Relaxed structures: IrLu on amorphous ZrO2

The learned potential PET-MAD made the oxide and the electrode by melting and quenching. DFT then relaxed the atoms toward forces of 0.1 eV/Å.

A periodic stack of oxide and electrode (Ir28Lu27O84Zr42), relaxed in r2SCAN:
181
Lattice="10.5 0 0 0 10.5 0 0 0 24.4752" pbc="T T T"
Zr 8.104 2.087 0.205
Zr 3.813 3.386 0.278
Zr 6.27 8.565 0.289
Zr 3.974 0.142 0.367
O 3.973 8.407 0.369
O 0.265 5.44 0.502
O 1.878 2.927 0.939
O 7.475 3.951 0.941
O 9.827 2.854 1.215
O 5.912 6.777 1.202
Zr 9.861 7.027 1.222
O 2.163 0.045 1.297
O 8.065 8.523 1.397
O 5.709 10.207 1.383
O 4.09 4.969 1.516
O 4.526 1.969 1.595
O 1.523 7.552 1.737
O 10.405 0.096 1.942
Zr 3.48 7.132 1.862
O 7.814 1.401 2.15
Zr 0.91 2.045 2.522
O 8.804 5.688 2.577
Zr 8.578 9.899 2.701
Zr 8.416 3.685 2.852
Zr 1.345 9.233 2.98
O 9.909 8.075 3.127
Zr 5.833 1.123 3.198
O 3.409 8.714 3.153
O 6.333 3.24 3.386
Zr 4.321 4.326 3.517
O 2.522 3.015 3.555
O 3.057 5.898 3.644
O 6.832 9.927 3.698
O 10.135 2.999 3.751
O 1.417 0.644 4.096
O 4.155 0.738 4.403
Zr 8.945 6.598 4.437
O 5.705 5.482 4.472
O 9.307 10.097 4.64
O 8.345 4.463 4.926
O 0.225 5.918 4.953
O 1.527 8.618 4.967
O 6.804 1.468 5.171
O 7.583 7.84 5.21
Zr 2.738 2.091 5.32
O 4.471 3.204 5.341
Zr 3.607 9.461 5.346
Zr 2.139 6.493 5.37
O 3.951 7.425 5.477
Zr 6.519 3.5 5.628
Zr 7.446 10.045 5.781
Zr 10.461 4.057 5.938
O 5.57 9.231 5.882
O 2.094 4.311 6.037
Zr 5.846 6.848 6.019
Zr 0.279 10.496 5.973
O 0.43 2.054 6.31
O 2.422 0.296 6.511
O 5.88 5.002 6.984
O 9.005 0.324 7.103
Ir 8.24 7.363 7.281
O 7.29 2.804 7.489
Ir 3.398 7.431 7.622
Ir 5.404 9.682 7.909
Lu 2.764 4.7 8.056
Lu 9.389 2.137 8.224
Lu 0.658 7.485 8.239
Ir 10.171 4.797 8.417
Lu 7.327 4.767 8.514
Lu 2.761 10.238 8.709
Lu 5.846 1.694 8.851
Lu 8.786 9.677 9.023
Lu 5.859 7.559 9.357
Ir 8.931 6.861 9.676
Ir 1.21 3.409 9.96
Ir 2.937 7.534 10.138
Ir 0.613 0.956 10.294
Ir 3.294 1.967 10.299
Ir 0.95 5.894 10.484
Ir 5.304 9.931 10.639
Ir 0.412 8.608 10.814
Ir 7.54 0.92 10.889
Ir 6.256 3.509 10.871
Ir 6.947 5.957 11.233
Lu 9.087 3.582 11.296
Lu 3.761 4.787 11.255
Ir 7.653 8.683 11.278
Lu 2.568 9.918 12.058
Lu 5.088 1.602 12.425
Lu 4.821 7.619 12.361
Lu 9.706 0.098 12.485
Lu 9.546 6.827 12.501
Lu 1.539 2.697 12.727
Ir 2.028 7.123 12.701
Ir 7.85 2.204 13.403
Lu 6.413 4.64 13.537
Lu 6.932 9.682 13.716
Ir 9.915 4.12 13.944
Ir 3.646 5.288 14.016
Ir 0.335 8.595 14.333
Ir 1.394 0.417 14.419
Ir 4.381 10.184 14.502
Ir 3.92 2.65 14.651
Ir 5.873 7.253 14.866
Ir 0.684 6.06 14.966
Lu 2.986 7.757 15.271
Lu 9.695 1.779 15.626
Lu 1.813 3.728 15.661
Lu 6.245 1.841 15.838
Ir 8.059 4.084 15.784
Lu 8.579 6.879 15.793
Ir 8.616 9.84 15.821
Lu 5.362 5.154 16.429
Lu 2.891 0.8 16.62
Lu 5.838 9.127 16.79
Lu 0.312 9.034 17.111
O 1.92 7.569 17.519
O 1.93 3.978 17.847
Zr 0.743 5.778 17.776
O 9.598 6.995 17.772
O 6.154 0.669 18.03
O 9.126 1.967 18.138
O 5.851 3.618 18.129
O 3.982 9.305 18.119
O 1.253 0.267 18.222
O 4.229 5.847 18.216
Zr 8.12 0.115 18.309
Zr 7.928 3.829 18.252
O 3.616 1.925 18.398
Zr 0.615 2.523 18.64
O 7.104 8.675 18.557
Zr 3.984 3.882 18.963
Zr 3.27 7.516 19.086
O 9.778 9.274 19.146
O 9.996 4.327 19.182
Zr 4.499 0.377 19.395
Zr 8.504 7.583 19.411
O 7.623 5.674 19.614
O 1.824 6.034 19.647
Zr 0.955 10.064 20.207
O 0.278 1.589 20.53
O 8.048 0.261 20.645
O 2.76 0.615 20.575
O 2.658 3.481 20.571
O 2.22 8.561 20.572
O 8.059 2.993 20.718
O 5.191 4.366 20.667
O 4.891 9.237 20.743
O 5.447 1.41 20.904
O 4.053 6.716 20.905
O 9.597 6.836 21.113
Zr 9.137 4.735 21.162
Zr 6.044 6.32 21.154
O 7.331 8.005 21.154
Zr 2.263 5.428 21.576
Zr 6.473 10.064 21.746
Zr 6.286 3.065 21.796
Zr 9.263 1.317 21.93
Zr 2.525 1.982 21.991
O 10.263 9.809 21.979
O 0.416 4.726 22.067
O 7.3 5.062 22.212
Zr 3.608 8.368 22.459
Zr 9.093 8.084 22.663
O 7.126 1.486 22.931
O 2.445 6.845 22.938
O 5.62 7.018 23.037
O 0.881 1.694 23.093
O 9.151 3.199 23.082
O 2.546 3.949 23.154
O 2.447 9.933 23.183
O 7.599 9.252 23.295
O 5.13 9.778 23.282
O 3.892 1.702 23.459
O 5.482 3.932 23.581
O 9.319 0.657 23.993
Zr 0.493 3.762 24.052
O 8.419 6.647 24.052
O 10.394 8.436 24.237
Zr 0.687 10.305 24.205
Zr 6.68 5.485 24.343

A periodic stack of oxide and electrode (Ir28Lu27O84Zr42), relaxed in r2SCAN:
181
Lattice="10.5 0 0 0 10.5 0 0 0 25.3756" pbc="T T T"
O 4.175 3.019 0.052
Zr 6.518 6.339 0.142
Zr 3.771 8.525 0.07
Zr 8.412 9.367 0.088
O 9.049 4.434 0.172
Zr 2.178 5.559 0.336
Zr 7.994 2.606 0.359
O 0.889 0.827 0.579
Zr 2.353 2.296 0.775
O 4.517 6.594 0.849
O 8.674 0.733 0.933
O 6.166 1.668 0.911
O 6.57 4.379 1.003
O 2.062 7.503 1.089
O 6.783 8.931 1.244
O 8.215 6.668 1.333
O 2.885 4.13 1.818
O 9.583 9.115 1.924
O 3.728 1.292 2.021
Zr 5.089 3.48 1.977
Zr 5.529 0.024 2.127
O 0.738 5.415 2.085
Zr 9.205 5.049 2.25
O 4.173 8.935 2.199
Zr 10.144 0.714 2.341
O 8.934 2.852 2.258
O 1.27 2.127 2.736
Zr 0.815 7.874 2.695
Zr 7.91 8.086 2.945
Zr 4.214 6.988 3.026
O 6.226 7.002 3.054
O 1.244 9.884 3.099
O 6.186 2.45 3.424
O 4.797 4.976 3.372
O 7.038 9.957 3.447
O 9.64 7.009 3.474
Zr 1.662 4.054 3.611
O 7.71 4.712 3.667
Zr 2.689 0.749 3.808
O 2.316 7.216 3.88
O 9.412 1.028 4.186
O 10.202 4.034 4.157
O 3.256 2.707 4.323
O 4.591 0.321 4.363
Zr 8.341 2.764 4.366
Zr 6.442 5.802 4.843
O 7.416 7.799 5.099
Zr 5.106 2.368 5.221
O 4.599 6.884 5.204
O 1.923 4.888 5.422
Zr 6.939 9.927 5.475
O 1.56 0.73 5.647
O 7.006 1.459 5.699
O 5.896 4.115 6.027
O 8.259 5.583 6.08
Zr 2.693 6.692 6.072
O 8.83 9.63 6.199
O 9.342 2.715 6.29
O 0.484 7.166 6.283
Zr 10.088 0.767 6.443
Lu 10.443 4.63 6.458
Zr 9.001 7.446 6.617
O 4.2 1.74 6.944
O 2.873 8.751 7.026
O 5.795 9.622 7.024
Zr 2.652 0.284 7.343
Lu 7.264 4.623 7.878
Lu 4.817 8.014 8.103
Lu 4.104 3.411 8.359
Lu 1.075 7.763 8.391
Lu 6.333 0.603 8.599
Ir 3.047 5.935 8.651
Ir 0.329 0.164 8.799
Ir 9.488 5.914 8.889
Ir 1.174 4.314 9.017
Ir 2.013 2.014 9.572
Ir 5.612 5.648 9.741
Lu 9.391 2.646 9.885
Ir 6.341 3.053 9.989
Ir 8.585 10.413 10.095
Lu 7.624 7.573 10.25
Lu 2.564 9.782 10.406
Ir 4.349 1.39 10.492
Ir 5.265 9.345 10.496
Ir 10.39 8.614 10.627
Ir 8.056 4.759 11.035
Lu 0.373 5.68 11.278
Lu 3.999 7.021 11.422
Lu 3.237 3.568 11.762
Lu 7.004 0.967 11.962
Ir 1.592 8.399 12.527
Lu 0.497 1.012 12.677
Ir 9.34 3.396 12.8
Ir 6.249 8.454 12.771
Lu 9.074 8.703 12.984
Lu 3.973 10.286 13.179
Lu 6.453 4.551 13.325
Ir 2.184 6.176 13.407
Ir 1.241 3.672 13.643
Ir 7.891 2.025 14.272
Ir 3.815 4.178 14.353
Ir 7.214 6.897 14.605
Lu 9.842 5.735 14.669
Ir 2.795 1.756 14.769
Lu 4.475 7.219 14.804
Ir 9.419 0.038 14.871
Lu 6.675 9.852 15.149
Lu 1.484 9.025 15.236
Ir 5.457 2.07 15.349
Lu 0.194 2.185 15.737
Ir 9.237 8.174 15.775
Ir 4.088 10.159 15.879
Ir 1.892 5.643 15.964
Lu 7.662 3.62 16.399
Ir 5.401 4.999 16.416
Lu 3.243 3.388 17.063
Ir 10.289 4.447 17.085
Lu 7.241 6.816 17.383
Zr 5.866 1.206 17.945
Lu 3.536 6.782 17.897
Lu 0.069 7.03 17.919
O 7.228 2.808 18.363
O 5.523 7.61 18.449
O 4.463 2.506 18.774
O 7.236 10.185 18.81
O 3.446 4.917 19.057
O 1.827 7.575 19.073
O 8.68 7.846 19.086
Zr 5.565 4.29 19.151
Zr 9.065 3.624 19.267
O 4.775 0.124 19.541
O 0.621 2.975 19.453
O 0.472 10.276 19.692
O 7.534 5.16 19.757
Zr 5.767 8.903 19.814
Zr 8.956 9.907 19.944
Zr 1.668 4.615 19.984
O 10.214 5.493 20.01
O 9.165 1.616 20.427
Zr 1.846 8.869 20.598
Zr 8.614 6.626 20.742
O 3.981 8.168 20.749
O 6.087 2.679 20.795
Zr 0.89 1.523 20.855
Zr 4.351 1.546 20.968
O 2.681 2.775 20.962
O 5.172 5.34 21.22
O 2.495 0.223 21.25
O 6.819 7.861 21.32
O 10.049 8.322 21.251
O 7.775 10.215 21.558
O 2.454 5.278 21.685
O 8.385 3.655 22.191
Zr 3.926 6.675 22.197
O 1.946 7.699 22.239
O 0.68 3.362 22.342
Zr 6.328 4.027 22.391
O 5.17 0.304 22.535
O 10.415 0.643 22.463
Zr 8.443 1.519 22.508
O 9.313 6.119 22.631
O 4.507 2.927 22.786
Zr 6.479 9.133 22.961
Zr 2.618 3.683 23.078
Zr 0.166 7.557 23.171
Zr 9.902 4.313 23.68
O 4.79 7.929 23.677
O 6.818 2.503 23.827
O 6.391 5.431 23.808
O 7.527 0.052 24.026
O 3.291 5.481 23.996
Zr 1.099 0.204 24.09
O 2.654 1.548 24.077
O 9.384 2.284 24.205
Zr 5.079 1.5 24.35
O 7.464 7.92 24.281
O 10.115 9.102 24.323
O 0.598 6.05 24.432
O 2.267 9.175 24.354
O 1.419 3.734 24.908
O 4.789 10.232 25.367

A periodic stack of oxide and electrode (Ir28Lu27O84Zr42), relaxed in r2SCAN:
181
Lattice="10.5 0 0 0 10.5 0 0 0 24.8868" pbc="T T T"
Zr 3.793 7.96 0.262
Zr 9.194 9.425 0.39
Zr 7.29 6.167 0.478
O 1.399 3.179 0.645
Zr 10.06 4.396 0.61
O 5.06 9.561 0.574
O 8.864 2.615 0.685
O 2.819 1.113 0.826
O 5.385 6.873 0.854
O 1.992 8.767 0.915
Zr 6.629 2.796 1.055
O 1.094 5.606 1.133
O 0.192 0.44 1.165
O 7.679 8.152 1.208
O 6.28 4.693 1.729
O 5.46 1.281 1.772
O 3.537 4.488 1.785
O 10.071 8.174 1.752
O 8.188 0.075 1.884
O 8.789 5.544 1.92
Zr 1.998 10.394 2.165
Zr 1.283 7.17 2.261
Zr 6.28 9.98 2.277
Zr 9.493 1.672 2.528
O 3.373 7.456 2.464
Zr 2.015 3.523 2.691
O 10.316 3.608 2.716
Zr 5.135 6.249 2.79
O 7.616 2.589 2.875
Zr 8.509 7.402 3.085
O 3.82 10.178 3.225
O 1.175 1.518 3.347
Zr 7.58 4.518 3.516
O 6.193 8.165 3.482
O 1.417 9.063 3.753
O 1.882 5.126 3.863
O 0.063 6.913 3.915
O 6.413 0.302 4.228
O 3.463 2.939 4.235
O 5.668 4.842 4.178
O 9.283 1.266 4.55
Zr 3.376 8.534 4.549
Zr 4.381 1.099 4.747
O 4.097 6.676 4.742
O 8.664 8.703 4.721
O 8.514 5.84 4.782
Zr 3.787 4.747 5.289
Zr 0.368 5.299 5.283
Zr 0.645 1.469 5.393
O 7.593 3.596 5.393
Zr 0.137 8.494 5.402
Zr 6.662 8.897 5.486
O 2.575 0.723 5.626
O 4.684 9.521 5.686
Zr 7.514 1.658 5.802
O 0.309 3.353 6.008
O 2.149 8.392 6.164
O 5.448 1.686 6.293
O 2.167 5.294 6.362
O 0.088 10.279 6.436
Zr 7.112 5.251 6.592
O 0.061 6.844 6.572
O 6.667 7.286 6.675
O 5.102 4.713 6.79
O 7.389 10.152 6.858
Lu 2.381 10.267 7.627
Lu 2.055 6.904 7.824
Lu 9.121 0.003 8.232
Ir 7.921 2.631 8.192
Lu 0.065 3.27 8.308
Lu 5.678 0.695 8.404
Lu 4.885 3.93 8.749
Lu 6.549 7.594 8.892
Ir 7.707 5.031 9.093
Ir 3.013 2.229 9.286
Ir 4.098 8.814 9.256
Ir 0.811 0.975 9.716
Ir 1.131 8.881 9.719
Ir 1.838 4.604 9.767
Lu 9.997 6.568 10.101
Ir 6.752 9.845 10.575
Lu 8.053 2.025 10.844
Ir 9.342 9.718 10.812
Lu 2.861 6.814 10.931
Lu 3.293 0.037 11.042
Ir 5.327 2.27 11.096
Ir 10.427 3.742 11.286
Lu 5.93 5.258 11.271
Ir 7.843 7.617 11.549
Ir 5.194 8.04 11.667
Lu 3.018 3.375 12.111
Ir 8.476 5.148 12.161
Ir 0.752 8.303 12.242
Lu 0.407 1.057 12.399
Lu 5.713 0.271 13.163
Ir 4.022 5.656 13.328
Lu 0.557 5.838 13.309
Lu 8.817 9.348 13.547
Ir 9.364 3.145 13.6
Lu 3.189 8.309 13.633
Lu 6.343 3.441 13.708
Ir 2.864 0.721 13.777
Lu 6.436 7.077 13.948
Ir 0.939 9.63 14.638
Ir 8.108 1.315 14.87
Ir 8.333 5.242 14.875
Ir 0.288 1.645 15.138
Ir 9.383 7.521 15.427
Ir 2.623 5.288 15.564
Ir 6.812 9.579 15.558
Ir 5.609 1.701 15.821
Lu 2.953 2.654 15.799
Ir 5.37 4.885 15.769
Ir 4.365 7.32 15.995
Lu 0.062 4.354 16.101
Lu 4.166 10.017 16.11
Lu 1.428 7.572 16.372
Lu 9.474 10.08 16.741
Lu 7.383 3.389 16.914
Lu 7.243 6.932 16.907
O 2.869 2.917 18.078
O 0.319 4.928 18.235
O 4.492 9.949 18.247
Zr 2.436 4.85 18.28
O 7.836 5.344 18.364
Zr 4.061 7.882 18.407
O 1.934 7.62 18.5
O 0.476 10.201 18.471
Zr 4.327 1.62 18.713
O 6.221 7.518 18.79
O 8.419 10.47 18.809
O 8.533 2.744 18.937
O 4.084 5.862 18.864
O 5.596 3.353 19.175
Zr 6.618 9.555 19.265
Zr 5.985 5.443 19.389
Zr 9.349 4.576 19.523
Zr 10.003 1.132 19.59
O 5.96 0.888 19.844
Zr 0.9 8.725 19.866
O 3.195 0.87 20.238
O 0.273 2.952 20.217
Zr 7.055 2.409 20.407
O 2.394 5.052 20.685
O 5.061 8.964 20.67
O 7.372 4.592 20.76
O 9.969 7.953 21.039
O 7.58 9.057 21.032
O 0.374 10.446 21.025
O 2.416 8.297 21.145
O 5.303 6.227 21.205
O 9.919 5.221 21.325
O 8.614 1.274 21.372
Zr 3.537 10.04 21.645
Zr 1.116 3.949 21.776
Zr 3.378 6.376 22.139
Zr 9.241 9.719 22.119
O 6.66 2.778 22.3
Zr 6.194 8.608 22.491
Zr 6.285 4.841 22.567
Zr 10.204 6.695 22.77
O 5.237 10.498 22.77
O 4.323 4.668 22.874
O 1.402 5.75 22.91
O 2.251 2.937 23.137
O 4.187 8.142 23.07
O 6.807 6.724 23.339
O 2.677 0.317 23.374
Zr 8.367 2.212 23.45
O 10.18 3.314 23.454
O 10.243 8.566 23.592
O 7.79 9.367 23.597
O 9.791 0.634 23.695
Zr 1.225 1.484 24.242
O 7.314 4.212 24.282
O 9.273 5.975 24.341
O 3.206 6.244 24.342
O 6.863 1.348 24.473
Zr 4.665 0.889 24.551
Zr 3.201 4.222 24.669
O 4.749 2.921 24.752
